Relaxed surfaces of PdTi7Si16O48 (P2)

Miller indices refer to the conventional cell with roughly a = 9.6 Å, b = 8.7 Å, c = 10.6 Å, beta = 110.0°. A slab's termination, or an adsorbate's site, needn't be the most stable one. Unless it was free, the lattice is the bulk crystal's, which may come from another functional.

A (100) slab (96 O, 2 Pd, 32 Si and 14 Ti atoms), relaxed in r2SCAN with the first 84 atoms held:
144
Lattice="8.7089 0 0 0 10.6286 0 0 0 32.554" pbc="T T F"
O 8.659 2.282 11.637
O 0.049 4.934 11.64
O 8.632 7.592 11.613
O 0.042 10.237 11.62
O 2.239 1.022 11.667
O 6.456 3.687 11.655
O 2.24 6.352 11.66
O 6.442 8.995 11.657
O 4.97 0.643 11.841
O 3.744 3.291 11.862
O 4.953 5.95 11.864
O 3.743 8.618 11.852
Ti 3.419 1.645 12.914
Ti 5.284 4.286 12.922
Ti 3.419 6.96 12.914
Ti 5.284 9.633 12.906
O 3.744 0 13.966
O 4.97 2.648 13.987
O 3.743 5.301 13.976
O 4.953 7.97 13.964
O 8.659 1.009 14.191
O 2.239 2.268 14.161
O 0.042 3.682 14.208
O 6.442 4.925 14.17
O 8.632 6.328 14.215
O 2.24 7.567 14.167
O 0.049 8.986 14.187
O 6.456 10.232 14.173
Si 0.719 2.322 14.714
Si 7.949 4.971 14.743
Si 0.724 7.632 14.726
Si 7.973 10.288 14.733
Si 5.144 2.619 15.642
Si 3.653 5.273 15.622
Si 5.076 7.949 15.604
Si 3.629 10.611 15.609
O 6.688 2.537 16.09
O 4.297 9.252 16.147
O 2.098 0.023 16.151
O 4.381 1.291 16.156
O 4.377 3.944 16.167
O 2.126 5.323 16.183
O 4.406 6.597 16.151
O 6.6 8.002 16.158
O 0.668 2.31 16.373
O 8.047 5.007 16.395
O 0.624 7.608 16.371
O 8.108 10.251 16.373
Ti 0.955 0.607 17.434
Pd 7.918 3.291 17.425
Ti 0.955 5.975 17.415
Ti 7.758 8.605 17.425
O 8.047 1.574 18.455
O 0.668 4.271 18.476
O 8.108 6.959 18.476
O 0.624 9.602 18.478
O 2.126 1.258 18.667
O 4.377 2.637 18.683
O 4.381 5.29 18.694
O 2.098 6.558 18.698
O 4.297 7.958 18.702
O 6.6 9.208 18.691
O 4.406 10.613 18.699
O 6.688 4.044 18.759
Si 3.653 1.309 19.228
Si 5.144 3.962 19.207
Si 3.629 6.599 19.241
Si 5.076 9.261 19.245
Si 7.949 1.611 20.107
Si 0.719 4.259 20.135
Si 7.973 6.922 20.116
Si 0.724 9.578 20.123
O 8.632 0.254 20.634
O 0.042 2.899 20.641
O 6.442 1.657 20.679
O 2.239 4.313 20.689
O 8.659 5.572 20.658
O 6.456 6.978 20.677
O 0.049 8.224 20.662
O 2.24 9.643 20.682
O 3.743 1.28 20.873
O 4.97 3.933 20.862
O 3.744 6.582 20.883
O 4.953 9.24 20.885
O 0.334 4.362 7.363
O 8.413 7.054 7.393
O 0.592 9.719 7.384
O 8.303 1.707 7.458
Ti 0.601 2.935 8.399
Ti 8.097 5.608 8.407
Ti 0.713 8.263 8.395
Pd 8.068 0.124 8.508
O 0.777 1.004 9.477
O 2.103 3.247 9.542
O 8.017 3.694 9.508
O 6.593 5.937 9.504
O 0.721 6.305 9.507
O 2.177 8.624 9.527
O 7.986 8.923 9.48
O 4.461 9.965 9.643
O 4.38 1.993 9.65
O 4.299 4.66 9.666
O 4.424 7.319 9.661
O 6.726 0.866 9.779
Si 5.181 0.695 10.186
Si 3.589 3.301 10.181
Si 5.116 5.959 10.185
Si 3.664 8.651 10.173
Si 0.725 0.973 11.146
Si 7.962 3.633 11.131
Si 0.735 6.285 11.137
Si 7.943 8.944 11.131
Ti 5.633 2.629 21.972
Ti 3.039 5.287 21.99
Ti 5.638 7.928 21.983
Ti 3.037 10.616 21.985
O 1.536 0.434 22.882
O 7.133 3.073 22.879
O 1.544 5.744 22.89
O 7.132 8.379 22.887
O 4.713 2.046 23.455
O 3.949 4.699 23.465
O 4.72 7.353 23.464
O 3.941 10.013 23.459
Si 0.87 0.308 24.369
Si 7.794 2.962 24.365
Si 0.873 5.62 24.375
Si 7.797 8.274 24.373
O 0.123 1.729 24.602
O 8.542 4.386 24.589
O 0.127 7.043 24.608
O 8.542 9.701 24.588
Si 4.977 2.232 25.063
Si 3.688 4.887 25.075
Si 4.98 7.545 25.072
Si 3.686 10.202 25.069
O 6.524 2.672 25.346
O 2.139 0.011 25.35
O 2.141 5.323 25.357
O 6.527 7.985 25.355
O 4.62 0.767 25.681
O 4.046 3.422 25.689
O 4.62 6.081 25.691
O 4.046 8.739 25.686

A (100) slab (96 O, 2 Pd, 32 Si and 14 Ti atoms), relaxed in r2SCAN with the first 84 atoms held:
144
Lattice="8.7089 0 0 0 10.6286 0 0 0 32.5695" pbc="T T F"
O 8.047 8.912 11.644
O 0.668 0.98 11.665
O 8.108 3.668 11.666
O 0.624 6.311 11.667
O 6.688 0.754 11.948
O 4.381 1.999 11.883
O 2.098 3.268 11.887
O 4.297 4.668 11.891
O 6.6 5.918 11.88
O 4.406 7.323 11.888
O 2.126 8.596 11.856
O 4.377 9.975 11.872
Si 5.144 0.672 12.397
Si 3.629 3.309 12.43
Si 5.076 5.971 12.435
Si 3.653 8.647 12.417
Si 0.719 0.968 13.325
Si 7.973 3.631 13.305
Si 0.724 6.287 13.313
Si 7.949 8.949 13.296
O 8.659 2.282 13.847
O 8.632 7.592 13.823
O 0.042 10.237 13.83
O 2.239 1.022 13.878
O 6.456 3.687 13.866
O 0.049 4.934 13.851
O 2.24 6.352 13.871
O 6.442 8.995 13.868
O 4.97 0.643 14.051
O 3.744 3.291 14.073
O 4.953 5.95 14.075
O 3.743 8.618 14.062
Ti 3.419 1.645 15.125
Ti 5.284 4.286 15.133
Ti 3.419 6.96 15.125
Ti 5.284 9.633 15.117
O 3.744 0 16.177
O 4.97 2.648 16.198
O 3.743 5.301 16.187
O 4.953 7.97 16.175
O 8.659 1.009 16.402
O 2.239 2.268 16.371
O 0.042 3.682 16.419
O 6.442 4.925 16.381
O 8.632 6.328 16.426
O 2.24 7.567 16.378
O 0.049 8.986 16.398
O 6.456 10.232 16.384
Si 0.719 2.322 16.925
Si 0.724 7.632 16.937
Si 7.973 10.288 16.944
Si 7.949 4.971 16.954
Si 3.653 5.273 17.832
Si 5.076 7.949 17.815
Si 3.629 10.611 17.819
Si 5.144 2.619 17.853
O 6.688 2.537 18.301
O 2.098 0.023 18.362
O 4.381 1.291 18.366
O 4.377 3.944 18.377
O 2.126 5.323 18.393
O 4.406 6.597 18.361
O 6.6 8.002 18.369
O 4.297 9.252 18.358
O 0.668 2.31 18.584
O 8.047 5.007 18.605
O 0.624 7.608 18.582
O 8.108 10.251 18.584
Ti 0.955 0.607 19.645
Pd 7.918 3.291 19.635
Ti 0.955 5.975 19.626
Ti 7.758 8.605 19.635
O 8.047 1.574 20.665
O 0.668 4.271 20.687
O 8.108 6.959 20.687
O 0.624 9.602 20.689
O 2.126 1.258 20.878
O 4.377 2.637 20.893
O 4.381 5.29 20.904
O 2.098 6.558 20.909
O 4.297 7.958 20.913
O 6.6 9.208 20.902
O 4.406 10.613 20.91
O 6.688 4.044 20.97
O 8.349 2.577 7.091
O 0.328 5.227 7.092
O 8.355 7.897 7.135
O 0.299 10.575 7.15
O 2.156 3.211 7.298
O 6.531 5.894 7.295
O 2.136 8.579 7.311
O 6.506 0.546 7.352
Si 7.989 1.112 7.701
Si 0.65 3.738 7.676
Si 8.042 6.394 7.687
Si 0.629 9.083 7.701
O 4.432 4.019 8.077
O 4.235 6.68 8.073
O 4.273 1.358 8.182
Si 5.274 5.416 8.25
O 4.395 9.345 8.151
Si 3.407 2.746 8.276
Si 3.379 8.066 8.272
Si 5.301 0.072 8.366
O 8.15 1.427 9.329
O 0.377 3.916 9.304
O 8.312 6.549 9.317
O 0.399 9.283 9.348
O 2.51 2.392 9.6
O 6.135 5.04 9.591
O 2.486 7.649 9.578
O 6.106 10.124 9.684
Ti 1.019 2.621 10.598
Ti 7.645 5.242 10.575
Ti 1.025 7.897 10.621
Pd 7.812 10.561 10.561
Si 3.642 1.308 21.394
Si 5.154 3.961 21.373
Si 3.617 6.599 21.411
Si 5.088 9.261 21.414
Si 7.917 1.618 22.353
Si 0.749 4.263 22.38
Si 7.948 6.926 22.359
Si 0.75 9.584 22.369
O 8.636 0.261 22.853
O 0.034 2.906 22.867
O 8.665 5.577 22.881
O 0.042 8.231 22.886
O 3.653 1.281 23.025
O 6.458 1.643 23.041
O 5.055 3.926 23.015
O 2.226 4.297 23.035
O 3.657 6.578 23.041
O 6.472 6.965 23.022
O 5.045 9.24 23.043
O 2.219 9.633 23.043
Ti 4.965 1.98 24.133
Ti 3.741 4.635 24.11
Ti 4.984 7.289 24.137
Ti 3.72 9.945 24.142
O 4.712 0.54 25.149
O 3.969 3.204 25.139
O 4.754 5.846 25.137
O 3.964 8.503 25.147

A (110) slab (96 O, 2 Pd, 32 Si and 14 Ti atoms), relaxed in r2SCAN with the first 56 atoms held:
144
Lattice="10.6286 0 0 3.2907 12.5392 0 0 0 26.7425" pbc="T T F"
O 2.282 2.292 11.095
O 7.592 2.256 11.092
O 3.944 8.625 11.133
O 9.252 8.556 11.089
O 11.92 8.62 11.144
O 10.237 2.343 11.172
O 4.934 2.363 11.163
O 6.597 8.634 11.165
Si 0.968 2.449 12.011
Si 6.287 2.444 12.023
Si 7.949 8.706 12.027
Si 2.619 8.78 12.049
O 3.668 0.339 12.213
O 8.912 0.282 12.185
O 5.301 6.609 12.198
O 10.628 6.603 12.206
O 6.352 3.899 12.726
O 11.651 3.903 12.72
Ti 1.645 5.62 12.703
Ti 6.96 5.62 12.703
O 8.002 10.164 12.739
Ti 8.605 11.878 12.692
O 13.166 10.176 12.849
Pd 3.291 11.99 12.807
O 0.98 1.22 13.127
O 6.311 1.191 13.094
O 7.97 7.441 13.078
O 2.648 7.469 13.073
O 5.007 11.339 13.616
O 3.291 5.089 13.668
O 8.618 5.081 13.674
O 10.251 11.365 13.674
O 3.268 2.373 14.001
O 8.596 2.371 14.043
Ti 4.286 6.921 14.039
O 4.925 8.623 14.005
O 10.232 8.635 14.014
Ti 2.684 0.656 14.07
Ti 7.944 0.67 14.056
Ti 9.633 6.909 14.05
O 5.95 5.93 14.536
O 11.271 5.925 14.564
O 7.608 12.215 14.557
O 12.939 12.247 14.587
Si 3.309 3.827 14.726
Si 4.971 10.082 14.692
Si 10.288 10.092 14.716
Si 8.647 3.834 14.752
O 4.668 3.903 15.581
O 1.999 3.956 15.647
O 6.328 10.177 15.55
O 11.638 10.178 15.586
O 3.682 10.254 15.64
O 9.975 3.945 15.651
O 7.323 3.977 15.661
O 8.986 10.244 15.66
O 5.298 5.496 7.291
O 10.643 5.491 7.279
O 12.315 11.739 7.291
O 6.935 11.764 7.279
O 4.826 2.638 7.513
O 10.175 2.633 7.515
O 6.471 8.905 7.506
O 11.844 8.904 7.561
Ti 4.45 0.81 7.936
Ti 9.82 0.796 7.94
Ti 6.092 7.089 7.952
Ti 11.444 7.079 7.952
Si 5.113 4.115 8.193
Si 10.439 4.116 8.186
Si 6.742 10.386 8.188
Si 12.1 10.392 8.235
O 0.718 0.099 8.512
O 6 0.104 8.457
O 2.359 6.366 8.48
O 7.642 6.382 8.48
O 6.508 4.048 9.058
O 1.192 4.053 9.075
O 8.14 10.322 9.051
O 3.852 4.334 9.21
O 9.161 4.347 9.181
O 2.816 10.365 9.175
O 5.476 10.59 9.193
O 10.794 10.618 9.189
Si 7.739 5.045 9.439
Si 9.372 11.314 9.429
O 3.624 0.802 9.515
O 8.938 0.8 9.492
Si 2.431 5.038 9.452
O 5.244 7.11 9.522
O 10.591 7.062 9.517
Si 4.083 11.327 9.534
Si 3.627 1.436 10.996
Si 8.944 1.41 10.978
O 7.588 5.548 10.99
O 2.278 5.551 10.998
Si 5.269 7.741 11.008
Si 10.607 7.713 10.994
O 9.218 11.828 10.979
O 4.102 11.952 11.027
Si 5.974 4.828 15.747
Si 7.636 11.089 15.747
Si 12.954 11.075 15.747
O 2.062 0.688 15.777
O 7.298 0.681 15.752
Si 11.298 4.845 15.802
O 9.019 6.937 15.774
O 3.694 6.967 15.767
O 5.979 5.454 17.237
O 11.447 5.616 17.234
O 7.627 11.715 17.236
O 12.946 11.725 17.222
Si 1.874 1.194 17.319
Si 7.146 1.196 17.294
Si 3.578 7.505 17.303
Si 8.939 7.469 17.313
O 5.736 1.914 17.547
O 11.059 1.869 17.501
O 2.195 8.286 17.531
O 8.4 2.169 17.637
O 7.5 8.126 17.603
O 10.161 8.494 17.589
O 3.078 2.211 17.722
O 4.845 8.461 17.664
O 3.62 6.194 18.304
O 5.249 12.411 18.3
O 10.526 12.413 18.269
O 8.957 6.207 18.401
Si 9.787 2.091 18.499
Si 11.522 8.473 18.492
Si 4.482 2.145 18.573
Si 6.207 8.384 18.575
Ti 5.157 5.451 18.818
Ti 6.807 11.708 18.816
Ti 12.092 11.728 18.786
Pd 10.594 5.416 18.933
O 10.071 3.524 19.237
O 4.771 3.623 19.243
O 6.479 9.873 19.236
O 11.754 9.927 19.223
O 4.306 0.762 19.476
O 9.606 0.754 19.454
O 5.981 7.021 19.489
O 11.337 7.173 19.484
